Relaxed structures from a DFT study of Al at the coincidence interface of Ir(111) with β-Si3N4(0001)

They can include metastable forms and reference structures, such as a clean host or a free molecule. Learned potentials proposed many of the starting structures, and made any amorphous part.

A periodic cell (AlIr124N96Si72), relaxed in r2SCAN with the first 67 atoms held:
293
Lattice="13.5935 0 0 -6.7967 11.7723 0 -0.6622 -0.2067 22.9038" pbc="T T T"
Ir -0.175 1.789 1.442
Ir 5.171 1.795 1.435
Ir 10.735 1.868 1.389
Ir 0.954 4.197 1.37
Ir -2.969 6.338 1.383
Ir -3.002 11.196 1.44
Ir -0.253 11.193 1.434
Ir 9.219 4.051 1.47
Ir 7.773 6.46 1.53
Ir -0.32 6.565 1.455
Ir 2.485 6.605 1.521
Ir 5.256 11.116 1.526
Ir -1.621 4.132 1.635
Ir 3.691 4.161 1.587
Ir 6.486 4.155 1.584
Ir -4.312 8.729 1.578
Ir 1.13 8.877 1.57
Ir 3.842 8.855 1.643
Ir -5.702 11.151 1.582
Ir 2.544 11.29 1.57
Ir 2.469 1.737 1.694
Ir 7.839 1.787 1.68
Ir 5.148 6.513 1.658
Ir 6.515 8.815 1.656
Ir -1.596 8.893 1.679
Si 2.797 -0.15 20.997
N 4.523 0.003 20.964
N 11.264 1.145 21
N 2.027 1.412 20.97
N 6.979 1.462 20.963
Si 5.244 1.575 20.997
N 0.154 5.288 21.009
N 8.917 5.367 21.014
N -2.249 8.92 20.965
N 1.953 9.21 21.017
N 6.962 9.413 21.047
Si -1.275 10.36 20.984
Si -1.239 2.528 21.108
Si 9.57 3.732 21.108
N 4.636 4.958 21.062
Si -1.589 5.54 21.111
Si 5.614 6.447 21.135
Si 2.742 7.613 21.112
Si 5.185 9.518 21.121
N -2.284 3.933 21.216
N 4.514 7.858 21.194
N 8.872 -0.081 22.366
Si 10.645 0.282 22.378
Si 7.887 1.444 22.43
Si 1.595 2.211 22.436
N 4.719 2.359 22.413
N 2.426 3.825 22.381
Si 4.23 4.003 22.446
Si 1.222 5.179 22.379
Si 8.481 6.345 22.387
N 6.786 6.453 22.375
N 2.162 6.594 22.355
N -4.546 8.063 22.375
Si -2.733 8.147 22.429
Si -5.604 9.538 22.435
Si 1.342 10.043 22.408
N -0.333 10.408 22.403
N 4.593 10.528 22.363
N -4.419 10.777 22.409
N -0.151 2.511 22.5
N 9.013 2.805 22.5
N -2.12 6.487 22.5
Ir 11.98 1.028 3.637
Ir 1.073 5.695 3.635
Ir 9.275 5.687 3.648
Ir 3.864 0.972 3.742
Ir 6.496 0.972 3.744
Ir 5.148 3.341 3.747
Ir -4.326 10.395 3.744
Ir 1.103 10.444 3.74
Ir -1.626 10.468 3.74
Ir 1.072 0.994 3.8
Ir 9.278 1.033 3.81
Ir -0.259 3.345 3.791
Ir 2.427 3.341 3.83
Ir 7.903 3.368 3.787
Ir 10.621 3.365 3.812
Ir -1.616 5.696 3.787
Ir 3.778 5.696 3.776
Ir 6.524 5.688 3.79
Ir -2.969 8.034 3.809
Ir -0.245 8.047 3.775
Ir 7.903 8.03 3.77
Ir 2.445 8.076 3.776
Ir 5.164 8.065 3.833
Ir 3.842 10.45 3.766
Ir 6.564 10.425 3.789
Ir 7.907 0.226 5.943
Ir -0.279 0.204 6.017
Ir 2.434 0.21 5.977
Ir 5.167 0.217 5.992
Ir 10.63 0.196 5.99
Ir -1.626 2.545 5.976
Ir 1.082 2.557 6.004
Ir 3.812 2.56 5.981
Ir 6.544 2.564 5.965
Ir 9.264 2.586 6.009
Ir -2.992 4.937 5.987
Ir -0.244 4.922 5.972
Ir 2.454 4.935 5.974
Ir 5.151 4.905 5.974
Ir 7.884 4.941 5.989
Ir -4.365 7.267 5.954
Ir -1.605 7.26 5.957
Ir 1.136 7.284 5.985
Ir 3.806 7.289 6.027
Ir 6.521 7.27 6.026
Ir -5.698 9.628 5.979
Ir -2.989 9.629 5.952
Ir -0.263 9.633 5.955
Ir 2.463 9.637 5.972
Ir 5.182 9.632 6.026
Ir -0.244 6.496 8.146
Ir -1.65 8.821 8.125
Ir 1.093 8.838 8.147
Ir -2.981 11.183 8.131
Ir -0.182 11.251 8.145
Ir 2.475 1.752 8.23
Ir 5.186 1.783 8.178
Ir 7.899 1.814 8.19
Ir 10.647 1.793 8.223
Ir 1.085 4.129 8.198
Ir 3.795 4.139 8.178
Ir 6.546 4.121 8.183
Ir -1.61 4.154 8.158
Ir 9.262 4.162 8.227
Ir 5.156 6.447 8.185
Ir -3.048 6.527 8.195
Ir -4.338 8.827 8.228
Ir 6.513 8.843 8.227
Ir -5.719 11.215 8.219
Ir 2.483 11.207 8.151
Ir -0.267 1.772 8.257
Ir 2.426 6.482 8.323
Ir 7.903 6.523 8.262
Al 3.76 8.856 8.313
Ir 5.171 11.17 8.307
Ir -1.491 10.415 10.171
Ir 9.289 1.006 10.329
Ir 2.451 3.34 10.333
Ir -1.674 5.833 10.251
Ir -0.296 8.036 10.296
Ir 5.079 7.993 10.322
Ir -4.341 10.455 10.346
Ir 3.921 0.913 10.396
Ir 6.71 0.981 10.438
Ir -0.236 3.268 10.421
Ir 5.211 3.288 10.408
Ir 7.945 3.362 10.429
Ir 10.682 3.423 10.416
Ir 6.537 5.681 10.389
Ir 1.163 10.389 10.353
Ir 11.896 0.943 10.482
Ir 1.166 1.053 10.498
Ir 3.813 5.559 10.466
Ir 9.213 5.807 10.504
Ir 7.844 8.107 10.487
Ir 6.566 10.411 10.487
Ir 0.96 5.63 10.563
Ir -2.938 8.207 10.597
Ir 2.3 8.001 10.664
Ir 3.787 10.367 10.669
N 2.169 9.654 11.97
Si 5.173 1.832 12.412
N 7.006 9.309 12.362
Si 5.241 9.522 12.442
Si -1.433 10.389 12.438
N 4.324 0.199 12.49
N 11.575 1.089 12.507
N 1.695 1.236 12.498
N 6.808 1.337 12.504
Si -1.178 2.575 12.499
Si 9.375 3.76 12.455
N -2.399 3.866 12.506
N 0.15 5.419 12.519
N 8.99 5.417 12.525
Si -1.573 5.52 12.499
Si 5.785 6.313 12.467
Si 3.225 6.902 12.505
N 4.773 7.825 12.458
N -2.334 8.9 12.491
Si -4.205 11.549 12.452
N 4.254 5.407 12.645
Si 1.547 10.219 13.641
N 9.072 0.048 13.682
N -0.246 10.328 13.745
Si 10.858 0.213 13.783
Si 7.953 1.419 13.776
Si 1.464 2.298 13.819
N 2.203 3.912 13.766
N -4.572 7.865 13.831
Si -5.588 9.287 13.812
N 4.711 2.637 13.878
N 8.946 2.873 13.877
Si 3.913 4.19 13.883
Si 1.156 5.337 13.871
Si 8.384 6.25 13.876
N 6.632 6.326 13.949
N -2.096 6.41 13.906
N 2.236 6.746 13.907
Si -2.821 8.015 13.851
N 4.755 10.358 13.881
N -4.571 10.687 13.908
N -0.238 2.616 13.951
N 2.005 9.315 15.14
N 4.519 0.017 15.21
N 4.509 7.852 15.25
Si -1.23 10.332 15.235
N 11.32 1.05 15.274
N 2.003 1.446 15.275
N 6.992 1.446 15.264
Si 5.232 1.661 15.262
Si -1.262 2.508 15.332
Si 9.517 3.74 15.304
N -2.313 3.928 15.298
N 4.487 5.003 15.333
N 0.183 5.39 15.325
N 8.831 5.365 15.326
Si -1.585 5.549 15.33
Si 5.557 6.411 15.331
Si 2.732 7.692 15.266
N -2.267 8.889 15.283
N 6.997 9.287 15.272
Si 5.241 9.473 15.299
Si -4.055 11.6 15.286
Si 1.532 10.16 16.637
N 9.044 0.007 16.668
Si 10.809 0.191 16.702
Si 7.994 1.44 16.693
Si 1.518 2.32 16.712
N 4.749 2.511 16.717
N 9.024 2.886 16.746
N 2.239 3.947 16.725
Si 1.198 5.39 16.734
Si 8.322 6.234 16.742
N 2.217 6.852 16.722
N -4.552 7.857 16.731
Si -2.786 8.044 16.72
Si -5.599 9.29 16.715
N -0.235 10.319 16.67
N 4.744 10.342 16.733
N -4.568 10.741 16.72
N -0.253 2.485 16.76
Si 4.005 4.127 16.752
N -2.06 6.422 16.764
N 6.55 6.407 16.765
N 4.516 0.007 18.114
N 11.32 1.044 18.149
N 2.006 1.447 18.147
N 7.009 1.457 18.138
Si 5.236 1.631 18.142
N -2.266 8.894 18.147
N 2.013 9.296 18.108
Si -1.232 10.344 18.119
Si -4.05 11.596 18.147
Si -1.245 2.493 18.197
Si 9.54 3.745 18.189
N -2.287 3.93 18.217
N 4.527 4.98 18.19
N 0.204 5.397 18.172
N 8.8 5.359 18.176
Si -1.565 5.553 18.2
Si 5.558 6.429 18.207
Si 2.746 7.677 18.17
N 4.51 7.859 18.196
N 6.997 9.316 18.163
Si 5.226 9.481 18.185
N 9.05 0.001 19.613
Si 10.815 0.195 19.585
Si 8.011 1.447 19.57
Si 1.52 2.32 19.582
N -0.253 2.482 19.639
N 4.747 2.496 19.581
N 9.039 2.897 19.635
N 2.253 3.944 19.644
Si 4.035 4.119 19.625
Si 1.201 5.38 19.598
Si 8.319 6.231 19.605
N -2.048 6.416 19.641
N 6.56 6.431 19.635
N 2.248 6.809 19.607
N -4.559 7.86 19.637
Si -2.785 8.034 19.579
Si -5.606 9.312 19.605
Si 1.522 10.143 19.565
N -0.237 10.332 19.555
N 4.727 10.346 19.617
N -4.554 10.738 19.58

A periodic cell (AlIr124N96Si72), relaxed in r2SCAN with the first 67 atoms held:
293
Lattice="13.5935 0 0 -6.7967 11.7723 0 -0.6622 -0.2067 22.9038" pbc="T T T"
Ir -0.175 1.789 1.442
Ir 5.171 1.795 1.435
Ir 10.735 1.868 1.389
Ir 0.954 4.197 1.37
Ir -2.969 6.338 1.383
Ir -3.002 11.196 1.44
Ir -0.253 11.193 1.434
Ir 9.219 4.051 1.47
Ir 7.773 6.46 1.53
Ir -0.32 6.565 1.455
Ir 2.485 6.605 1.521
Ir 5.256 11.116 1.526
Ir -1.621 4.132 1.635
Ir 3.691 4.161 1.587
Ir 6.486 4.155 1.584
Ir -4.312 8.729 1.578
Ir 1.13 8.877 1.57
Ir 3.842 8.855 1.643
Ir -5.702 11.151 1.582
Ir 2.544 11.29 1.57
Ir 2.469 1.737 1.694
Ir 7.839 1.787 1.68
Ir 5.148 6.513 1.658
Ir 6.515 8.815 1.656
Ir -1.596 8.893 1.679
Si 2.797 -0.15 20.997
N 4.523 0.003 20.964
N 11.264 1.145 21
N 2.027 1.412 20.97
N 6.979 1.462 20.963
Si 5.244 1.575 20.997
N 0.154 5.288 21.009
N 8.917 5.367 21.014
N -2.249 8.92 20.965
N 1.953 9.21 21.017
N 6.962 9.413 21.047
Si -1.275 10.36 20.984
Si -1.239 2.528 21.108
Si 9.57 3.732 21.108
N 4.636 4.958 21.062
Si -1.589 5.54 21.111
Si 5.614 6.447 21.135
Si 2.742 7.613 21.112
Si 5.185 9.518 21.121
N -2.284 3.933 21.216
N 4.514 7.858 21.194
N 8.872 -0.081 22.366
Si 10.645 0.282 22.378
Si 7.887 1.444 22.43
Si 1.595 2.211 22.436
N 4.719 2.359 22.413
N 2.426 3.825 22.381
Si 4.23 4.003 22.446
Si 1.222 5.179 22.379
Si 8.481 6.345 22.387
N 6.786 6.453 22.375
N 2.162 6.594 22.355
N -4.546 8.063 22.375
Si -2.733 8.147 22.429
Si -5.604 9.538 22.435
Si 1.342 10.043 22.408
N -0.333 10.408 22.403
N 4.593 10.528 22.363
N -4.419 10.777 22.409
N -0.151 2.511 22.5
N 9.013 2.805 22.5
N -2.12 6.487 22.5
Ir 11.98 1.028 3.636
Ir 1.072 5.693 3.634
Ir 9.275 5.687 3.647
Ir 3.865 0.971 3.738
Ir 6.498 0.972 3.743
Ir -1.624 10.466 3.739
Ir 1.07 0.993 3.799
Ir 9.28 1.036 3.807
Ir -0.261 3.346 3.79
Ir 2.426 3.345 3.832
Ir 5.147 3.351 3.76
Ir 7.905 3.37 3.787
Ir 10.622 3.366 3.812
Ir -1.615 5.696 3.789
Ir 3.773 5.712 3.781
Ir 6.528 5.689 3.789
Ir -2.97 8.032 3.809
Ir -0.252 8.045 3.772
Ir 7.906 8.027 3.767
Ir 2.437 8.074 3.77
Ir 5.168 8.063 3.833
Ir -4.337 10.392 3.752
Ir 1.112 10.44 3.754
Ir 6.549 10.423 3.801
Ir 3.842 10.456 3.763
Ir 7.904 0.231 5.937
Ir -0.279 0.203 6.017
Ir 2.439 0.214 5.974
Ir 5.165 0.219 5.992
Ir 10.634 0.204 5.985
Ir -1.626 2.548 5.977
Ir 1.081 2.557 6.009
Ir 3.81 2.553 5.978
Ir 6.547 2.564 5.971
Ir 9.261 2.59 6.007
Ir -2.993 4.937 5.987
Ir -0.246 4.918 5.972
Ir 2.454 4.933 5.976
Ir 5.149 4.899 5.968
Ir 7.88 4.941 5.993
Ir -4.366 7.268 5.959
Ir -1.611 7.262 5.961
Ir 1.126 7.279 5.979
Ir 3.8 7.285 6.029
Ir 6.523 7.27 6.022
Ir -5.693 9.628 5.974
Ir -2.989 9.626 5.957
Ir -0.27 9.633 5.953
Ir 2.448 9.645 5.957
Ir 5.177 9.63 6.035
Ir -0.247 6.492 8.142
Ir -1.63 8.827 8.124
Ir 1.089 8.841 8.147
Ir -2.985 11.178 8.134
Ir -0.184 11.253 8.14
Ir 2.476 1.751 8.227
Ir 5.192 1.789 8.179
Ir 7.913 1.798 8.182
Ir 10.648 1.796 8.222
Ir 1.094 4.146 8.205
Ir 3.796 4.133 8.187
Ir 6.538 4.136 8.189
Ir -1.607 4.151 8.16
Ir 9.261 4.164 8.225
Ir -3.051 6.539 8.202
Ir 5.152 6.47 8.201
Ir -4.352 8.829 8.237
Ir 3.798 8.841 8.227
Ir 6.521 8.846 8.227
Ir -5.712 11.221 8.229
Ir 2.481 11.206 8.155
Ir -0.274 1.758 8.253
Ir 2.423 6.487 8.339
Ir 7.896 6.527 8.268
Ir 5.17 11.162 8.329
Ir -1.671 5.824 10.248
Ir -1.478 10.421 10.171
Ir 9.287 1.017 10.325
Ir 2.449 3.314 10.344
Al 5.057 7.94 10.338
Ir -0.303 8.039 10.3
Ir 1.176 10.391 10.345
Ir -4.339 10.452 10.347
Ir 3.928 0.913 10.399
Ir 6.713 0.976 10.44
Ir -0.244 3.266 10.411
Ir 5.212 3.297 10.404
Ir 7.953 3.35 10.422
Ir 10.685 3.43 10.419
Ir 6.539 5.691 10.384
Ir 11.893 0.933 10.487
Ir 1.175 1.058 10.493
Ir 3.782 5.548 10.468
Ir 9.205 5.816 10.509
Ir 7.819 8.109 10.494
Ir 6.587 10.443 10.502
Ir 0.98 5.626 10.575
Ir -2.92 8.202 10.565
Ir 3.823 10.3 10.647
Ir 2.295 7.993 10.659
N 2.174 9.649 11.956
N 7.005 9.302 12.343
Si 5.175 1.831 12.411
N 4.804 7.822 12.395
Si 5.236 9.523 12.448
Si -1.431 10.384 12.437
N 4.328 0.197 12.491
N 11.575 1.088 12.51
N 1.706 1.247 12.497
N 6.812 1.341 12.502
Si -1.176 2.574 12.497
Si 9.377 3.759 12.455
N -2.396 3.867 12.506
N 0.157 5.423 12.518
N 8.992 5.416 12.527
Si -1.568 5.52 12.498
Si 5.799 6.309 12.464
Si 3.253 6.908 12.495
N -2.332 8.898 12.484
Si -4.202 11.556 12.451
N 4.266 5.407 12.644
Si 1.55 10.216 13.637
N 9.075 0.045 13.678
N -0.242 10.327 13.742
Si 10.858 0.213 13.785
Si 7.956 1.419 13.775
Si 1.468 2.304 13.82
N 2.208 3.917 13.766
N -4.569 7.866 13.826
Si -2.818 8.016 13.845
Si -5.587 9.286 13.805
N -0.235 2.616 13.949
N 4.713 2.638 13.876
N 8.95 2.871 13.878
Si 3.918 4.192 13.883
Si 1.167 5.348 13.867
Si 8.388 6.25 13.877
N -2.092 6.41 13.903
N 2.254 6.753 13.897
N 4.755 10.355 13.884
N -4.577 10.69 13.903
N 6.637 6.325 13.952
N 2.008 9.316 15.138
N 4.52 0.016 15.207
Si -1.228 10.332 15.233
N 11.322 1.05 15.275
N 2.006 1.449 15.274
N 6.994 1.445 15.262
Si 5.233 1.661 15.26
Si -1.259 2.508 15.33
Si 9.522 3.741 15.304
N -2.309 3.929 15.297
N 4.491 5.003 15.333
N 0.189 5.397 15.32
N 8.836 5.366 15.327
Si -1.58 5.551 15.328
Si 5.56 6.412 15.331
Si 2.739 7.693 15.264
N 4.514 7.853 15.255
N -2.265 8.889 15.279
N 6.999 9.287 15.267
Si 5.244 9.47 15.303
Si -4.056 11.601 15.283
Si 1.534 10.16 16.635
N 9.046 0.007 16.667
Si 10.811 0.191 16.703
Si 7.996 1.441 16.692
Si 1.52 2.321 16.712
N 4.751 2.511 16.715
N 9.027 2.886 16.746
N 2.242 3.947 16.725
Si 1.201 5.392 16.732
Si 8.325 6.234 16.743
N 2.22 6.852 16.72
N -4.55 7.858 16.729
Si -2.783 8.044 16.717
Si -5.597 9.29 16.712
N -0.233 10.318 16.668
N 4.747 10.342 16.734
N -4.567 10.742 16.717
N -0.251 2.486 16.76
Si 4.008 4.127 16.751
N -2.057 6.423 16.762
N 6.553 6.407 16.766
N 4.517 0.007 18.113
N 11.321 1.045 18.149
N 2.008 1.448 18.147
N 7.01 1.457 18.137
Si 5.237 1.631 18.142
N -2.264 8.894 18.145
N 2.014 9.296 18.106
Si -1.231 10.343 18.118
Si -4.05 11.596 18.145
Si -1.243 2.493 18.196
Si 9.542 3.746 18.189
N -2.285 3.931 18.216
N 4.529 4.98 18.19
N 0.206 5.397 18.17
N 8.802 5.359 18.177
Si -1.563 5.554 18.199
Si 5.56 6.43 18.207
Si 2.747 7.677 18.169
N 4.512 7.86 18.198
N 6.998 9.316 18.161
Si 5.228 9.481 18.186
N 9.051 0.001 19.612
Si 10.815 0.195 19.585
Si 8.012 1.447 19.57
Si 1.52 2.319 19.582
N -0.252 2.482 19.639
N 4.747 2.496 19.58
N 9.04 2.897 19.635
N 2.254 3.944 19.644
Si 4.036 4.119 19.624
Si 1.202 5.38 19.598
Si 8.32 6.231 19.605
N -2.047 6.416 19.64
N 6.561 6.431 19.635
N 2.249 6.809 19.606
N -4.559 7.86 19.637
Si -2.785 8.034 19.578
Si -5.606 9.313 19.605
Si 1.523 10.143 19.565
N -0.237 10.332 19.555
N 4.728 10.346 19.617
N -4.554 10.738 19.579

A periodic cell (Ir125N96Si72), relaxed in r2SCAN with the first 67 atoms held:
293
Lattice="13.5935 0 0 -6.7967 11.7723 0 -0.6622 -0.2067 22.9038" pbc="T T T"
Ir -0.175 1.789 1.442
Ir 5.171 1.795 1.435
Ir 10.735 1.868 1.389
Ir 0.954 4.197 1.37
Ir -2.969 6.338 1.383
Ir -3.002 11.196 1.44
Ir -0.253 11.193 1.434
Ir 9.219 4.051 1.47
Ir 7.773 6.46 1.53
Ir -0.32 6.565 1.455
Ir 2.485 6.605 1.521
Ir 5.256 11.116 1.526
Ir -1.621 4.132 1.635
Ir 3.691 4.161 1.587
Ir 6.486 4.155 1.584
Ir -4.312 8.729 1.578
Ir 1.13 8.877 1.57
Ir 3.842 8.855 1.643
Ir -5.702 11.151 1.582
Ir 2.544 11.29 1.57
Ir 2.469 1.737 1.694
Ir 7.839 1.787 1.68
Ir 5.148 6.513 1.658
Ir 6.515 8.815 1.656
Ir -1.596 8.893 1.679
Si 2.797 -0.15 20.997
N 4.523 0.003 20.964
N 11.264 1.145 21
N 2.027 1.412 20.97
N 6.979 1.462 20.963
Si 5.244 1.575 20.997
N 0.154 5.288 21.009
N 8.917 5.367 21.014
N -2.249 8.92 20.965
N 1.953 9.21 21.017
N 6.962 9.413 21.047
Si -1.275 10.36 20.984
Si -1.239 2.528 21.108
Si 9.57 3.732 21.108
N 4.636 4.958 21.062
Si -1.589 5.54 21.111
Si 5.614 6.447 21.135
Si 2.742 7.613 21.112
Si 5.185 9.518 21.121
N -2.284 3.933 21.216
N 4.514 7.858 21.194
N 8.872 -0.081 22.366
Si 10.645 0.282 22.378
Si 7.887 1.444 22.43
Si 1.595 2.211 22.436
N 4.719 2.359 22.413
N 2.426 3.825 22.381
Si 4.23 4.003 22.446
Si 1.222 5.179 22.379
Si 8.481 6.345 22.387
N 6.786 6.453 22.375
N 2.162 6.594 22.355
N -4.546 8.063 22.375
Si -2.733 8.147 22.429
Si -5.604 9.538 22.435
Si 1.342 10.043 22.408
N -0.333 10.408 22.403
N 4.593 10.528 22.363
N -4.419 10.777 22.409
N -0.151 2.511 22.5
N 9.013 2.805 22.5
N -2.12 6.487 22.5
Ir 11.981 1.027 3.638
Ir 1.072 5.693 3.634
Ir 9.275 5.687 3.648
Ir 3.863 0.972 3.741
Ir 6.497 0.972 3.744
Ir 5.147 3.345 3.749
Ir -4.332 10.393 3.743
Ir 1.108 10.445 3.74
Ir -1.624 10.466 3.74
Ir 1.071 0.991 3.8
Ir 9.278 1.035 3.808
Ir -0.26 3.345 3.789
Ir 2.428 3.342 3.831
Ir 7.903 3.368 3.788
Ir 10.621 3.365 3.812
Ir -1.615 5.697 3.786
Ir 3.774 5.711 3.784
Ir 6.528 5.686 3.789
Ir -2.97 8.033 3.809
Ir -0.25 8.047 3.772
Ir 7.906 8.029 3.769
Ir 2.437 8.076 3.771
Ir 5.169 8.063 3.826
Ir 6.551 10.422 3.805
Ir 3.84 10.455 3.765
Ir 7.905 0.226 5.939
Ir -0.279 0.206 6.016
Ir 2.437 0.212 5.975
Ir 5.166 0.218 5.991
Ir 10.632 0.205 5.986
Ir -1.625 2.546 5.978
Ir 1.08 2.557 6.009
Ir 3.81 2.557 5.98
Ir 6.545 2.566 5.973
Ir 9.263 2.588 6.008
Ir -2.992 4.936 5.986
Ir -0.245 4.917 5.972
Ir 2.45 4.931 5.97
Ir 5.152 4.903 5.973
Ir 7.885 4.939 5.99
Ir -4.362 7.266 5.955
Ir -1.609 7.26 5.958
Ir 1.123 7.277 5.976
Ir 3.798 7.28 6.011
Ir 6.527 7.266 6.018
Ir -5.696 9.626 5.981
Ir -2.992 9.625 5.956
Ir -0.265 9.633 5.951
Ir 2.456 9.639 5.968
Ir 5.182 9.632 6.025
Ir -0.25 6.491 8.14
Ir -1.628 8.824 8.122
Ir 1.092 8.841 8.143
Ir -2.983 11.179 8.132
Ir -0.192 11.251 8.143
Ir 2.471 1.754 8.233
Ir 5.189 1.786 8.178
Ir 7.913 1.796 8.189
Ir 10.646 1.796 8.222
Ir -1.608 4.149 8.16
Ir 1.093 4.147 8.2
Ir 3.797 4.136 8.181
Ir 6.538 4.133 8.184
Ir 9.262 4.161 8.226
Ir -3.048 6.536 8.198
Ir 5.152 6.463 8.187
Ir -4.351 8.828 8.23
Ir 3.79 8.836 8.194
Ir 6.515 8.843 8.23
Ir -5.714 11.217 8.223
Ir 2.476 11.204 8.15
Ir -0.273 1.758 8.256
Ir 2.418 6.486 8.344
Ir 7.902 6.52 8.262
Ir 5.171 11.168 8.326
Ir -1.491 10.415 10.173
Ir 9.292 0.996 10.328
Ir 2.451 3.337 10.335
Ir -1.673 5.831 10.251
Ir -0.288 8.033 10.293
Ir 5.074 7.989 10.335
Ir -4.337 10.453 10.348
Ir 3.924 0.911 10.397
Ir 6.713 0.978 10.441
Ir -0.235 3.265 10.417
Ir 5.213 3.285 10.41
Ir 7.945 3.36 10.421
Ir 10.681 3.424 10.419
Ir 6.529 5.685 10.388
Ir 1.16 10.386 10.357
Ir 11.898 0.938 10.486
Ir 1.169 1.052 10.5
Ir 3.81 5.552 10.479
Ir 9.212 5.805 10.505
Ir 7.842 8.108 10.494
Ir 6.578 10.42 10.502
Ir 0.967 5.625 10.568
Ir -2.933 8.207 10.584
Ir 2.31 7.997 10.664
Ir 3.79 10.351 10.666
N 2.167 9.657 11.968
Si 5.175 1.831 12.414
N 7.012 9.308 12.363
Si 5.247 9.521 12.444
Si -1.432 10.386 12.44
N 4.327 0.198 12.491
N 11.58 1.09 12.51
N 1.698 1.236 12.5
N 6.811 1.338 12.505
Si -1.174 2.576 12.499
Si 9.379 3.759 12.455
N -2.396 3.867 12.507
N 0.153 5.418 12.52
N 8.99 5.414 12.526
Si -1.571 5.521 12.499
Si 5.79 6.307 12.473
Si 3.228 6.898 12.508
N 4.782 7.819 12.471
N -2.335 8.899 12.49
Si -4.202 11.549 12.454
N 4.259 5.402 12.649
Si 1.548 10.22 13.643
N 9.075 0.047 13.684
N -0.244 10.327 13.746
Si 10.861 0.213 13.783
Si 7.956 1.419 13.777
Si 1.466 2.297 13.821
N 2.205 3.91 13.767
N -4.569 7.864 13.833
Si -5.584 9.286 13.815
N 4.713 2.635 13.88
N 8.949 2.872 13.878
Si 3.915 4.186 13.887
Si 1.158 5.336 13.871
Si 8.389 6.248 13.878
N -2.094 6.409 13.906
N 2.24 6.743 13.909
Si -2.819 8.015 13.85
N 4.758 10.357 13.881
N -4.569 10.686 13.91
N -0.235 2.617 13.952
N 6.637 6.322 13.953
N 2.007 9.315 15.141
N 4.521 0.016 15.211
Si -1.228 10.331 15.236
N 11.322 1.05 15.275
N 2.005 1.446 15.276
N 6.994 1.445 15.264
Si 5.234 1.659 15.264
Si -1.26 2.507 15.332
Si 9.52 3.739 15.305
N -2.311 3.927 15.298
N 4.489 5.002 15.335
N 0.184 5.39 15.326
N 8.835 5.364 15.328
Si -1.584 5.548 15.331
Si 5.56 6.409 15.334
Si 2.734 7.691 15.267
N 4.511 7.851 15.251
N -2.265 8.888 15.283
N 6.999 9.285 15.273
Si 5.244 9.472 15.3
Si -4.053 11.6 15.288
Si 1.534 10.16 16.637
N 9.046 0.006 16.669
Si 10.811 0.191 16.702
Si 7.995 1.44 16.694
Si 1.519 2.319 16.713
N 4.751 2.511 16.718
N 9.026 2.885 16.747
N 2.241 3.946 16.726
Si 1.199 5.39 16.734
Si 8.324 6.233 16.744
N 2.218 6.851 16.723
N -4.55 7.857 16.732
Si -2.784 8.043 16.72
Si -5.597 9.289 16.716
N -0.233 10.318 16.671
N 4.746 10.341 16.734
N -4.566 10.74 16.721
N -0.252 2.485 16.761
Si 4.007 4.126 16.753
N -2.059 6.421 16.764
N 6.552 6.406 16.767
N 4.517 0.007 18.115
N 11.321 1.044 18.149
N 2.008 1.447 18.148
N 7.01 1.457 18.138
Si 5.237 1.63 18.143
N -2.264 8.893 18.147
N 2.014 9.295 18.108
Si -1.231 10.343 18.12
Si -4.049 11.595 18.148
Si -1.244 2.492 18.197
Si 9.541 3.745 18.19
N -2.286 3.93 18.217
N 4.528 4.979 18.191
N 0.205 5.396 18.172
N 8.802 5.358 18.177
Si -1.564 5.553 18.2
Si 5.559 6.429 18.208
Si 2.747 7.676 18.171
N 4.511 7.859 18.197
N 6.998 9.315 18.163
Si 5.227 9.481 18.185
N 9.051 0 19.613
Si 10.815 0.195 19.585
Si 8.012 1.447 19.571
Si 1.52 2.319 19.583
N -0.252 2.482 19.639
N 4.747 2.496 19.581
N 9.04 2.896 19.635
N 2.254 3.944 19.645
Si 4.036 4.119 19.625
Si 1.202 5.38 19.599
Si 8.32 6.231 19.605
N -2.048 6.415 19.641
N 6.561 6.431 19.635
N 2.249 6.809 19.607
N -4.559 7.859 19.637
Si -2.785 8.034 19.579
Si -5.606 9.312 19.606
Si 1.523 10.143 19.566
N -0.236 10.332 19.555
N 4.727 10.345 19.617
N -4.554 10.737 19.58
